Relaxed structures: Ag2WSe4

Sheets with different numbers of (001) layers were taken from layered Ag2WSe4, stacked as in the bulk. Indices refer to the conventional cell of the ordered crystal (I-42m). Each sheet stands free in vacuum, and its atoms and in-plane lattice relaxed.

Ag2WSe4 (I-42m), relaxed in rVV10:
{"group": "I-42m", "cell": {"a": 6.077, "c": 10.388}, "sites": [["Ag", "4c", 0, 0.5, 0], ["Se", "8i", 0.2175, 0.2175, 0.853], ["W", "2a", 0, 0, 0]]}

A sheet of Ag2WSe4 (I-42m), 1 layer, relaxed in r2SCAN+rVV10:
7
Lattice="5.9722 0 0 0 5.9722 0 0 0 16.0544" pbc="T T F"
Se 4.668 1.304 6.535
Se 1.304 4.668 6.535
W 0 0 8.027
Ag 2.986 0 8.027
Ag 0 2.986 8.027
Se 1.304 1.304 9.519
Se 4.668 4.668 9.519

A sheet of Ag2WSe4 (I-42m), 1 layer, relaxed in rVV10:
7
Lattice="6.0587 0 0 0 6.0587 0 0 0 16.0544" pbc="T T F"
Se 4.738 1.321 6.501
Se 1.321 4.738 6.501
W 0 0 8.027
Ag 3.029 0 8.027
Ag 0 3.029 8.027
Se 1.321 1.321 9.554
Se 4.738 4.738 9.554

A sheet of Ag2WSe4 (I-42m), 2 layers, relaxed in r2SCAN+rVV10:
14
Lattice="5.9785 0 0 0 5.9785 0 0 0 21.2489" pbc="T T F"
Se 4.669 1.31 6.522
Se 1.31 4.669 6.522
W 0 0 8.002
Ag 2.989 0 8.021
Ag 0 2.989 8.021
Se 1.3 1.3 9.506
Se 4.679 4.679 9.506
Se 4.289 1.689 11.743
Se 1.689 4.289 11.743
Ag 2.989 0 13.228
Ag 0 2.989 13.228
W 2.989 2.989 13.247
Se 1.679 1.679 14.727
Se 4.299 4.299 14.727

A sheet of Ag2WSe4 (I-42m), 2 layers, relaxed in rVV10:
14
Lattice="6.0633 0 0 0 6.0633 0 0 0 21.2489" pbc="T T F"
Se 4.737 1.326 6.482
Se 1.326 4.737 6.482
W 0 0 7.997
Ag 3.032 0 8.014
Ag 0 3.032 8.014
Se 1.315 1.315 9.539
Se 4.748 4.748 9.539
Se 4.347 1.716 11.71
Se 1.716 4.347 11.71
Ag 3.032 0 13.235
Ag 0 3.032 13.235
W 3.032 3.032 13.252
Se 1.705 1.705 14.767
Se 4.358 4.358 14.767
